Relaxed structures from a DFT study of these cases:
- solid Co(acac)3; molecular crystal, 4 formula units per primitive cell
- gaseous Co(acac)3; 4 formula units per primitive cell

They can include metastable forms, forms that only their symmetry keeps from distorting, and reference structures, such as a clean host or a free molecule. Many lattices were held, and may come from another functional.

The crystal (CoC15H21O6), relaxed in rev-vdW-DF2 with the lattice free:
{"group": "P2_1/c", "cell": {"a": 13.464, "b": 7.349, "c": 15.961, "beta": 98.55}, "sites": [["C", "4e", 0.0377, 0.7034, 0.0852], ["C", "4e", 0.0621, 0.2072, 0.943], ["C", "4e", 0.0762, 0.0252, 0.9206], ["C", "4e", 0.1365, 0.1419, 0.2546], ["C", "4e", 0.1659, 0.5721, 0.4406], ["C", "4e", 0.1737, 0.7372, 0.9077], ["C", "4e", 0.1898, 0.2334, 0.1895], ["C", "4e", 0.2236, 0.0867, 0.7039], ["C", "4e", 0.2679, 0.5188, 0.1464], ["C", "4e", 0.2979, 0.7131, 0.1669], ["C", "4e", 0.4002, 0.1846, 0.4265], ["C", "4e", 0.4217, 0.1123, 0.3426], ["C", "4e", 0.4418, 0.6229, 0.3735], ["C", "4e", 0.4672, 0.1801, 0.0658], ["C", "4e", 0.4794, 0.2393, 0.4883], ["Co", "4e", 0.2585, 0.2258, 0.0321], ["H", "4e", 0.0118, 0.5457, 0.3859], ["H", "4e", 0.0334, 0.6191, 0.1419], ["H", "4e", 0.0577, 0.6106, 0.0363], ["H", "4e", 0.0637, 0.2098, 0.2563], ["H", "4e", 0.0971, 0.6944, 0.6013], ["H", "4e", 0.0995, 0.6814, 0.8825], ["H", "4e", 0.1228, 0.5021, 0.7383], ["H", "4e", 0.1805, 0.1539, 0.3183], ["H", "4e", 0.2115, 0.6464, 0.9573], ["H", "4e", 0.2115, 0.0242, 0.7636], ["H", "4e", 0.2202, 0.7388, 0.8562], ["H", "4e", 0.2616, 0.7333, 0.719], ["H", "4e", 0.2792, 0.6993, 0.6108], ["H", "4e", 0.3621, 0.0176, 0.3159], ["H", "4e", 0.38, 0.7215, 0.1857], ["H", "4e", 0.3803, 0.5798, 0.4072], ["H", "4e", 0.4157, 0.7393, 0.3326], ["H", "4e", 0.4213, 0.2247, 0.2966], ["H", "4e", 0.444, 0.722, 0.0253], ["H", "4e", 0.462, 0.5129, 0.3325], ["H", "4e", 0.4952, 0.0442, 0.3496], ["O", "4e", 0.1294, 0.1896, 0.4844], ["O", "4e", 0.1984, 0.1371, 0.1237], ["O", "4e", 0.2467, 0.5117, 0.4857], ["O", "4e", 0.2865, 0.0361, 0.5736], ["O", "4e", 0.3061, 0.1951, 0.4329], ["O", "4e", 0.3828, 0.1521, 0.0925]]}
